Relaxed surfaces of AsTe (P21/c)

Miller indices refer to the conventional cell with roughly a = 7.0 Å, b = 14.3 Å, c = 10.4 Å, beta = 113.6°. A slab's termination, or an adsorbate's site, needn't be the most stable one. Unless it was free, the lattice is the bulk crystal's, which may come from another functional.

A (120) slab (48 As and 48 Te atoms), relaxed in r2SCAN+rVV10:
96
Lattice="10.3773 0 0 -4.8147 19.3906 0 0 0 32.5658" pbc="T T F"
Te 2.41 13.743 7.121
As 4.635 14.069 8.399
Te 0.899 2.454 8.498
Te 6.008 6.074 9.148
As 1.018 13.163 9.214
As 9.011 3.001 9.63
Te 2.363 10.992 9.675
Te 3.761 16.127 9.701
As 4.612 12.209 10.161
Te -2.711 14.483 10.544
As 4.214 4.918 10.605
As 2.178 2.041 10.701
Te -0.439 5.147 10.758
As 1.935 14.814 10.978
As 7.107 7.348 11.107
Te -4.075 19.356 11.327
As 8.892 1.306 11.551
Te 4.987 8.787 11.598
Te -0.25 9.274 11.939
Te 5.933 3.528 11.968
As -1.015 13.22 12.094
As 1.275 3.867 12.271
As 3.518 6.752 12.268
Te 3.658 13.376 12.286
As -3.894 15.724 12.5
As 7.13 5.608 12.983
Te -1.763 17.133 13.057
As 1.924 9.724 13.314
Te -2.944 11.9 13.29
Te 3.507 17.445 13.372
Te -0.649 2.675 13.598
As -0.349 15.057 13.761
Te 3.381 1.588 14.047
As -1.679 8.688 14.034
Te 4.997 6.27 14.356
As 6.4 14.021 14.397
Te -0.242 6.578 14.592
Te 0.971 11.801 14.555
As 1.304 18.125 14.597
As 1.91 7.956 15.151
As 1.471 0.47 15.441
Te 4.757 10.26 15.359
Te 7.181 0.867 15.647
As 4.869 17.041 15.551
As -0.946 10.461 15.74
Te -1.855 14.56 15.828
As 4.355 2.939 16.046
Te 3.378 15.009 16.218
Te 2.184 4.382 16.348
As 1.207 16.451 16.519
Te 7.418 4.831 16.738
As 6.509 8.93 16.825
Te -1.619 18.523 16.919
As 0.694 2.35 17.015
As 4.092 18.92 17.125
Te 0.806 9.13 17.206
As 3.653 11.435 17.415
As 4.259 1.265 17.969
Te 4.591 7.59 18.011
Te 5.804 12.813 17.974
As -0.838 5.37 18.168
Te 0.566 13.12 18.209
As 7.242 10.702 18.531
Te 2.181 17.802 18.519
As 5.912 4.333 18.805
Te 6.211 16.715 18.968
Te 2.056 1.946 19.194
Te 8.506 7.49 19.275
As 3.639 9.667 19.252
Te 7.325 2.258 19.509
As -1.568 13.782 19.583
As 9.457 3.667 20.066
Te 1.904 6.015 20.28
As 2.044 12.639 20.298
As 4.288 15.524 20.295
As 6.577 6.17 20.472
Te 5.812 10.117 20.627
Te -0.37 15.862 20.598
Te 0.575 10.603 20.967
As -3.33 18.085 21.015
Te 9.637 0.035 21.239
As -1.545 12.042 21.459
As 3.628 4.577 21.587
Te 6.001 14.244 21.808
As 3.384 17.35 21.865
Te 8.273 4.908 22.021
As 1.348 14.473 21.96
As 0.951 7.182 22.405
Te 1.801 3.263 22.865
Te 3.199 8.399 22.891
As -3.448 16.39 22.936
As 4.544 6.228 23.352
Te -0.446 13.317 23.418
Te 4.663 16.936 24.068
As 0.928 5.321 24.167
Te 3.152 5.647 25.445

A (110) slab (32 As and 32 Te atoms), relaxed in r2SCAN+rVV10:
64
Lattice="10.3773 0 0 2.7813 15.8453 0 0 0 28.1774" pbc="T T F"
Te 4.873 9.374 7.065
Te 3.29 0.91 8.461
As 3.646 11.115 8.535
Te 5.697 12.692 8.685
As 6.592 8.7 8.88
Te 11.009 13.037 8.923
As 4.348 2.771 9.913
Te 2.229 4.277 9.88
As 8.855 14.103 9.919
As 7.157 10.972 9.958
Te 7.375 4.858 10.088
As 1.481 0.271 10.192
Te 7.176 0.594 10.224
Te 4.714 7.726 10.42
As 3.566 10.019 10.849
As 0.759 2.553 11.147
As 12.409 13.329 11.086
As 9.535 5.74 11.249
Te 8.587 8.092 11.79
Te 5.974 15.26 11.952
As 11.675 15.619 12.022
Te 5.639 11.028 12.066
As 5.938 4.966 12.245
As 4.347 1.735 12.252
As 8.774 13.13 12.281
Te 10.94 11.665 12.442
Te 1.981 6.844 13.067
Te 2.2 2.789 13.304
As 6.66 7.184 13.302
Te 7.38 3.127 13.426
As 9.524 4.617 13.544
Te 9.772 15.045 13.734
Te 3.386 14.018 14.443
As 11.231 8.6 14.633
Te 2.997 10.09 14.751
As 3.718 6.033 14.876
Te 8.178 10.428 14.873
Te 8.396 6.373 15.11
Te 9.815 1.552 15.735
As 1.603 0.088 15.896
As 4.44 8.251 15.932
As 6.031 11.482 15.925
Te 4.738 2.189 16.111
As 11.861 13.443 16.156
Te 7.184 13.802 16.225
Te 1.79 5.126 16.388
As 11.219 7.477 16.928
As 9.618 10.664 17.03
As 11.127 15.734 17.091
As 6.811 3.198 17.328
Te 5.663 5.491 17.758
Te 3.201 12.624 17.954
As 8.896 12.946 17.985
Te 3.002 8.359 18.089
As 3.22 2.245 18.219
Te 8.148 8.94 18.298
As 6.029 10.446 18.264
As 4.303 14.959 18.259
Te 9.746 0.18 19.255
As 3.786 4.517 19.297
Te 4.68 0.525 19.492
As 6.731 2.102 19.643
Te 7.087 12.308 19.717
Te 5.504 3.844 21.112

A (100) slab (32 As and 32 Te atoms), relaxed in r2SCAN+rVV10:
64
Lattice="10.3773 0 0 0 14.4718 0 0 0 26.4711" pbc="T T F"
Te 2.189 3.315 7.132
Te 7.377 3.921 7.132
Te 8.49 7.551 7.226
Te 3.301 14.157 7.226
As 4.329 1.998 7.78
As 9.517 5.238 7.78
Te 7.208 0.252 8.943
Te 2.019 6.984 8.943
As 0.734 2.267 9.004
As 5.922 4.969 9.004
Te 3.126 10.599 9.044
Te 8.315 11.109 9.044
As 6.69 7.433 9.072
As 1.501 14.274 9.072
As 0.943 9.271 9.557
As 6.132 12.436 9.557
As 4.329 2.035 10.334
As 9.518 5.201 10.334
As 8.911 0.213 10.934
Te 2.158 3.39 10.873
Te 7.347 3.846 10.873
As 3.723 7.023 10.934
Te 8.415 7.462 11.021
As 4.485 9.488 10.958
As 9.673 12.22 10.958
Te 3.226 14.245 11.021
As 0.842 9.259 12.109
As 6.031 12.448 12.109
Te 6.996 0.318 12.721
Te 1.807 6.918 12.721
Te 3.006 10.545 12.823
Te 8.195 11.163 12.823
Te 9.778 3.309 13.649
Te 4.59 3.927 13.649
Te 5.789 7.554 13.75
Te 0.6 14.154 13.75
As 1.565 2.024 14.362
As 6.754 5.212 14.362
Te 4.37 0.226 15.45
As 8.3 2.252 15.513
As 3.111 4.984 15.513
Te 9.558 7.009 15.45
As 3.873 7.449 15.537
As 9.062 14.259 15.537
Te 0.249 10.626 15.598
Te 5.438 11.082 15.598
As 8.456 9.271 16.137
As 3.267 12.437 16.137
As 1.464 2.036 16.914
As 6.653 5.2 16.914
As 6.095 0.197 17.399
Te 9.658 3.363 17.427
Te 4.47 3.873 17.427
As 0.906 7.039 17.399
Te 5.577 7.488 17.528
As 1.674 9.503 17.467
As 6.862 12.205 17.467
Te 0.388 14.22 17.528
As 8.456 9.233 18.691
As 3.268 12.474 18.691
Te 4.295 0.315 19.245
Te 9.484 6.921 19.245
Te 0.219 10.551 19.339
Te 5.407 11.157 19.339

A (102) slab (64 As and 64 Te atoms), relaxed in r2SCAN+rVV10:
128
Lattice="14.4718 0 0 0 20.5096 0 0 0 30.0645" pbc="T T F"
As 12.967 2.934 7.148
As 8.74 13.189 7.148
Te 0.609 1.509 7.581
Te 6.627 11.764 7.581
Te 11.352 1.14 8.095
Te 10.355 11.395 8.095
As 13.028 4.706 8.989
As 8.68 14.961 8.989
Te 3.851 6.684 9.249
Te 3.385 16.939 9.249
As 4.893 8.996 9.79
As 2.343 19.251 9.79
Te 7.494 5.894 10.007
Te 14.213 16.149 10.007
As 0.369 1.548 10.164
As 6.867 11.803 10.164
Te 0.752 4.14 10.254
As 7.359 8.464 10.304
As 12.53 9.359 10.282
Te 6.484 14.394 10.254
As 14.348 18.719 10.304
As 9.177 19.614 10.282
As 12.295 1.26 10.494
Te 0.303 8.071 10.501
As 9.412 11.515 10.494
Te 6.932 18.326 10.501
Te 11.5 3.709 10.846
Te 10.208 13.964 10.846
As 5.184 5.436 11.09
As 2.052 15.691 11.09
Te 11.066 7.441 11.234
Te 10.641 17.696 11.234
As 9.113 0.789 12.207
Te 3.817 9.065 12.158
As 12.594 11.043 12.207
Te 3.419 19.32 12.158
Te 3.409 2.678 12.652
Te 3.827 12.932 12.652
Te 7.424 8.347 12.903
Te 14.284 18.602 12.903
As 5.172 7.041 13.088
As 0.228 7.964 13.104
As 2.064 17.296 13.088
As 7.007 18.219 13.104
Te 6.81 0.317 13.316
As 2.378 4.994 13.255
Te 0.426 10.572 13.316
As 4.858 15.248 13.255
As 9.362 5.378 13.535
As 12.345 15.632 13.535
Te 14.236 1.825 13.553
As 12.222 7.491 13.572
Te 7.471 12.08 13.553
As 9.486 17.746 13.572
Te 7.113 4.059 13.729
As 14.394 4.449 13.705
Te 0.123 14.314 13.729
As 7.313 14.704 13.705
Te 11.25 9.852 14.098
Te 10.458 20.106 14.098
Te 10.794 3.399 14.466
Te 10.914 13.653 14.466
As 2.129 1.419 14.553
As 5.107 11.674 14.553
As 9.365 6.993 15.512
As 12.343 17.247 15.512
Te 3.558 5.013 15.598
Te 3.678 15.268 15.598
Te 3.222 8.815 15.966
Te 4.014 19.07 15.966
Te 14.349 4.353 16.336
Te 7.359 14.608 16.336
As 7.158 3.963 16.359
As 0.078 14.218 16.359
As 4.986 0.921 16.492
As 2.126 3.034 16.53
Te 7.001 6.587 16.512
As 2.25 11.175 16.492
As 5.11 13.289 16.53
Te 0.235 16.842 16.512
Te 14.046 8.095 16.748
Te 7.662 18.35 16.748
As 9.614 3.418 16.809
As 12.094 13.673 16.809
As 7.464 0.447 16.961
As 12.408 1.371 16.977
As 14.243 10.702 16.961
As 9.3 11.626 16.977
Te 0.188 0.065 17.161
Te 7.048 10.32 17.161
Te 10.645 5.734 17.412
Te 11.062 15.989 17.412
As 1.877 7.623 17.858
Te 10.654 9.602 17.907
As 5.358 17.878 17.858
Te 11.053 19.857 17.907
Te 3.831 0.97 18.83
Te 3.405 11.225 18.83
As 12.42 2.976 18.975
As 9.288 13.231 18.975
Te 4.264 4.703 19.219
Te 2.972 14.957 19.219
Te 7.539 0.341 19.563
As 5.06 7.152 19.57
Te 14.168 10.595 19.563
As 2.176 17.407 19.57
Te 7.988 4.272 19.811
As 1.941 9.308 19.783
As 7.112 10.202 19.761
Te 13.719 14.527 19.811
As 5.294 19.563 19.783
As 0.124 20.457 19.761
As 7.605 6.864 19.9
As 14.103 17.118 19.9
Te 0.258 2.518 20.057
Te 6.977 12.773 20.057
As 9.578 9.671 20.274
As 12.129 19.925 20.274
Te 11.087 1.728 20.815
Te 10.621 11.983 20.815
As 5.792 3.706 21.075
As 1.444 13.961 21.075
Te 4.116 7.272 21.97
Te 3.12 17.527 21.97
Te 7.845 6.903 22.484
Te 13.863 17.158 22.484
As 5.731 5.478 22.916
As 1.505 15.733 22.916
